Relaxed structures: Cmc21 BaMgF4(010) on Fm-3m HfO2(110)

3 cells of BaMgF4(010) on 4 of HfO2(110), with [10-1] along [1-10]; the film is strained by +0.9% and +0.1% in the plane and −0.3% along its normal. The learned potential PET-MAD placed the film on the substrate, for up to three pairs of terminations. DFT then relaxed up to 6 Å on each side of the interface, with the rest of the substrate held and the rest of the film rigid, and the same atoms of each slab alone.

The interface (18 Ba, 72 F, 44 Hf, 18 Mg and 88 O atoms), relaxed in r2SCAN+rVV10:
240
Lattice="7.1247 0 0 0 10.0759 0 0 0 53.76" pbc="T T F"
O 1.782 1.212 7.03
O 5.344 1.212 7.03
O 1.782 3.824 7.027
O 5.344 3.824 7.027
O 1.782 6.25 7.03
O 5.344 6.25 7.03
O 1.782 8.862 7.027
O 5.344 8.862 7.027
Hf 0.001 5.034 7.284
Hf 3.563 5.034 7.284
Hf 0.001 10.072 7.284
Hf 3.563 10.072 7.284
Hf 1.783 2.517 8.682
Hf 5.345 2.517 8.682
Hf 1.783 7.554 8.682
Hf 5.345 7.554 8.682
O 0.001 1.262 8.854
O 3.563 1.262 8.854
O 0.002 3.763 8.853
O 3.564 3.763 8.853
O 0.001 6.3 8.854
O 3.563 6.3 8.854
O 0.002 8.801 8.853
O 3.564 8.801 8.853
O 1.782 1.262 10.634
O 5.344 1.262 10.634
O 1.782 3.783 10.634
O 5.344 3.783 10.634
O 1.782 6.3 10.634
O 5.344 6.3 10.634
O 1.782 8.821 10.634
O 5.344 8.821 10.634
Hf 3.561 0 10.706
Hf 7.124 0 10.706
Hf 3.561 5.038 10.706
Hf 7.124 5.038 10.706
O 0 1.259 12.419
O 3.562 1.259 12.419
Hf 1.781 2.519 12.419
Hf 5.343 2.519 12.419
O 0 3.779 12.419
O 3.562 3.779 12.419
O 0 6.297 12.419
O 3.562 6.297 12.419
Hf 1.781 7.557 12.419
Hf 5.343 7.557 12.419
O 0 8.816 12.419
O 3.562 8.816 12.419
Hf 0 0 14.201
Hf 3.562 0 14.201
O 1.781 1.259 14.201
O 5.343 1.259 14.201
O 1.781 3.779 14.201
O 5.343 3.779 14.201
Hf 0 5.038 14.201
Hf 3.562 5.038 14.201
O 1.781 6.297 14.201
O 5.343 6.297 14.201
O 1.781 8.816 14.201
O 5.343 8.816 14.201
O 0 1.259 15.982
O 3.562 1.259 15.982
Hf 1.781 2.519 15.982
Hf 5.343 2.519 15.982
O 0 3.779 15.982
O 3.562 3.779 15.982
O 0 6.297 15.982
O 3.562 6.297 15.982
Hf 1.781 7.557 15.982
Hf 5.343 7.557 15.982
O 0 8.816 15.982
O 3.562 8.816 15.982
Hf 0 0 17.763
Hf 3.562 0 17.763
O 1.781 1.259 17.763
O 5.343 1.259 17.763
O 1.781 3.779 17.763
O 5.343 3.779 17.763
Hf 0 5.038 17.763
Hf 3.562 5.038 17.763
O 1.781 6.297 17.763
O 5.343 6.297 17.763
O 1.781 8.816 17.763
O 5.343 8.816 17.763
O 0 1.259 19.544
O 3.562 1.259 19.544
Hf 1.781 2.519 19.544
Hf 5.343 2.519 19.544
O 0 3.779 19.544
O 3.562 3.779 19.544
O 0 6.297 19.544
O 3.562 6.297 19.544
Hf 1.781 7.557 19.544
Hf 5.343 7.557 19.544
O 0 8.816 19.544
O 3.562 8.816 19.544
Hf 3.56 5.077 21.247
Hf 3.564 0.04 21.264
Hf 7.122 0.017 21.285
O 5.322 4.032 21.258
Hf 0.001 5.052 21.289
O 1.76 6.516 21.333
O 5.324 9.057 21.263
O 1.752 1.479 21.357
O 5.366 1.494 21.391
O 1.805 3.985 21.358
O 5.393 6.531 21.397
O 1.799 9.03 21.36
O 3.53 1.038 23.118
O 7.075 3.59 23.084
O 3.517 6.07 23.08
O 7.063 8.609 23.082
O 0.026 1.074 23.182
O 3.592 3.524 23.213
O 0.107 6.128 23.189
O 3.614 8.593 23.178
Hf 1.766 2.428 23.278
Hf 1.825 7.429 23.298
Hf 5.339 7.457 23.3
Hf 5.351 2.366 23.362
Hf 3.607 4.869 24.739
Hf 7.095 9.893 24.737
Hf 7.045 4.947 24.759
O 1.715 8.833 24.823
Hf 3.523 9.933 24.756
O 1.667 3.824 24.922
O 5.286 6.168 24.87
O 5.282 1.137 24.996
O 1.868 1.266 25.024
O 5.451 3.727 25.009
O 5.375 8.797 25.048
O 2.049 6.289 25.108
F 0.375 0.157 26.869
F 3.492 4.252 26.863
F 3.072 9.358 26.936
F 0.114 5.325 26.976
Ba 1.018 2.75 27.181
F 5.004 7.283 27.38
F 5.686 2.31 27.708
Ba 2.636 6.593 27.691
Ba 5.294 9.809 28.094
F 0.623 8.11 28.337
Mg 1.722 9.819 28.306
F 2.939 1.438 28.418
Mg 6.321 6.411 28.433
Mg 4.252 3.292 28.481
F 5.131 4.964 29.001
F 2.571 4.043 29.271
F 0.424 0.672 29.458
F 5.537 7.654 29.745
F 2.87 9.01 29.699
F 0.492 5.823 29.808
F 4.911 2.457 30.139
F 2.933 6.487 30.809
F 0.492 3.146 30.906
Mg 1.738 4.755 30.907
F 5.213 9.946 30.888
Mg 6.499 1.489 30.961
Mg 4.13 8.128 30.985
Ba 3.062 1.344 31.822
Ba 5.441 4.683 31.795
Ba 0.646 8.028 31.762
F 0.591 0.551 32.145
F 2.966 3.91 32.145
F 5.34 7.268 32.145
F 5.512 2.111 32.522
F 0.762 5.47 32.522
F 3.137 8.829 32.522
F 1.949 2.111 34.037
F 4.324 5.469 34.037
F 6.699 8.828 34.037
F 4.154 0.55 34.415
F 6.528 3.908 34.415
F 1.779 7.267 34.415
Ba 6.625 1.323 34.763
Ba 1.875 4.682 34.763
Ba 4.25 8.041 34.763
Mg 2.909 1.433 35.589
Mg 5.284 4.791 35.589
Mg 0.534 8.15 35.589
F 4.064 3.134 35.716
F 6.439 6.493 35.716
F 1.689 9.852 35.716
F 1.47 2.451 36.514
F 3.845 5.81 36.514
F 6.22 9.169 36.514
F 3.844 0.773 37.148
F 6.219 4.132 37.148
F 1.469 7.49 37.148
F 6.44 1.456 37.944
F 1.69 4.814 37.944
F 4.065 8.173 37.944
Mg 0.534 3.113 38.072
Mg 2.909 6.472 38.072
Mg 5.284 9.831 38.072
Ba 4.25 3.003 38.899
Ba 6.625 6.362 38.899
Ba 1.875 9.721 38.899
F 1.778 2.23 39.247
F 4.153 5.589 39.247
F 6.528 8.948 39.247
F 4.325 0.432 39.625
F 6.7 3.791 39.625
F 1.95 7.149 39.625
F 0.761 0.431 41.14
F 3.136 3.79 41.14
F 5.511 7.149 41.14
F 5.341 2.229 41.517
F 0.591 5.588 41.517
F 2.966 8.946 41.517
Ba 0.688 3.003 41.865
Ba 3.063 6.361 41.865
Ba 5.438 9.72 41.865
Mg 4.098 3.11 42.693
Mg 6.473 6.468 42.693
Mg 1.724 9.827 42.693
F 2.879 1.452 42.841
F 5.254 4.811 42.841
F 0.504 8.17 42.841
F 0.297 0.758 43.654
F 2.672 4.117 43.654
F 5.047 7.476 43.654
F 5.084 2.413 44.211
F 0.334 5.772 44.211
F 2.709 9.13 44.211
F 0.531 3.113 45.108
F 2.906 6.472 45.108
F 5.281 9.831 45.108
Mg 6.506 1.409 45.286
Mg 1.756 4.768 45.286
Mg 4.131 8.126 45.286
Ba 3.089 1.305 45.861
Ba 5.464 4.664 45.861
Ba 0.714 8.023 45.861
F 0.693 0.481 46.335
F 3.068 3.84 46.335
F 5.443 7.198 46.335
F 5.447 2.159 46.724
F 0.697 5.518 46.724
F 3.072 8.876 46.724

The strained slab of Cmc21 BaMgF4(010) alone (18 Ba, 72 F and 18 Mg atoms), relaxed in r2SCAN+rVV10:
108
Lattice="7.1247 0 0 0 10.0759 0 0 0 33.6" pbc="T T F"
F 0.688 0.487 6.912
F 3.062 3.844 6.911
F 5.436 7.206 6.909
F 5.435 2.166 7.28
F 0.685 5.525 7.282
F 3.061 8.882 7.284
Ba 0.703 2.992 7.782
Ba 3.077 6.349 7.772
Ba 5.453 9.71 7.77
Mg 4.128 3.088 8.338
Mg 6.501 6.449 8.338
Mg 1.752 9.806 8.338
F 2.909 1.429 8.52
F 5.284 4.789 8.518
F 0.533 8.148 8.52
F 0.342 0.725 9.425
F 2.72 4.086 9.429
F 5.09 7.443 9.426
F 5.059 2.432 9.964
F 0.308 5.788 9.962
F 2.68 9.146 9.962
F 0.507 3.131 10.786
F 2.883 6.487 10.787
F 5.256 9.847 10.786
Mg 6.475 1.428 10.939
Mg 1.726 4.788 10.94
Mg 4.1 8.146 10.939
Ba 3.056 1.325 11.741
Ba 5.431 4.685 11.739
Ba 0.683 8.042 11.741
F 0.592 0.548 12.113
F 2.967 3.907 12.113
F 5.342 7.266 12.113
F 5.514 2.109 12.49
F 0.764 5.468 12.49
F 3.139 8.826 12.49
F 1.951 2.108 14.005
F 4.325 5.467 14.005
F 6.7 8.825 14.005
F 4.155 0.547 14.383
F 6.53 3.906 14.383
F 1.78 7.264 14.383
Ba 6.627 1.321 14.73
Ba 1.877 4.679 14.73
Ba 4.252 8.038 14.73
Mg 2.911 1.43 15.557
Mg 5.286 4.788 15.557
Mg 0.536 8.147 15.557
F 4.066 3.132 15.684
F 6.441 6.49 15.684
F 1.691 9.849 15.684
F 1.472 2.449 16.482
F 3.847 5.807 16.482
F 6.221 9.166 16.482
F 3.846 0.77 17.116
F 6.221 4.129 17.116
F 1.471 7.488 17.116
F 6.442 1.453 17.911
F 1.692 4.812 17.911
F 4.067 8.17 17.911
Mg 0.536 3.111 18.04
Mg 2.911 6.469 18.04
Mg 5.286 9.828 18.04
Ba 4.252 3.001 18.867
Ba 6.627 6.359 18.867
Ba 1.877 9.718 18.867
F 1.78 2.228 19.215
F 4.155 5.586 19.215
F 6.53 8.945 19.215
F 4.327 0.429 19.593
F 6.701 3.788 19.593
F 1.952 7.147 19.593
F 0.763 0.429 21.108
F 3.138 3.787 21.108
F 5.513 7.146 21.108
F 5.343 2.227 21.485
F 0.593 5.585 21.485
F 2.968 8.944 21.485
Ba 0.689 3 21.833
Ba 3.064 6.359 21.833
Ba 5.439 9.717 21.833
Mg 4.1 3.107 22.661
Mg 6.475 6.466 22.661
Mg 1.725 9.824 22.661
F 2.881 1.45 22.809
F 5.256 4.809 22.809
F 0.506 8.167 22.809
F 0.299 0.756 23.622
F 2.674 4.114 23.622
F 5.049 7.473 23.622
F 5.086 2.41 24.179
F 0.336 5.769 24.179
F 2.711 9.128 24.179
F 0.532 3.111 25.076
F 2.907 6.469 25.076
F 5.282 9.828 25.076
Mg 6.507 1.406 25.254
Mg 1.757 4.765 25.254
Mg 4.132 8.124 25.254
Ba 3.09 1.303 25.828
Ba 5.465 4.661 25.828
Ba 0.716 8.02 25.828
F 0.695 0.478 26.303
F 3.07 3.837 26.303
F 5.444 7.196 26.303
F 5.449 2.156 26.691
F 0.699 5.515 26.691
F 3.074 8.874 26.691
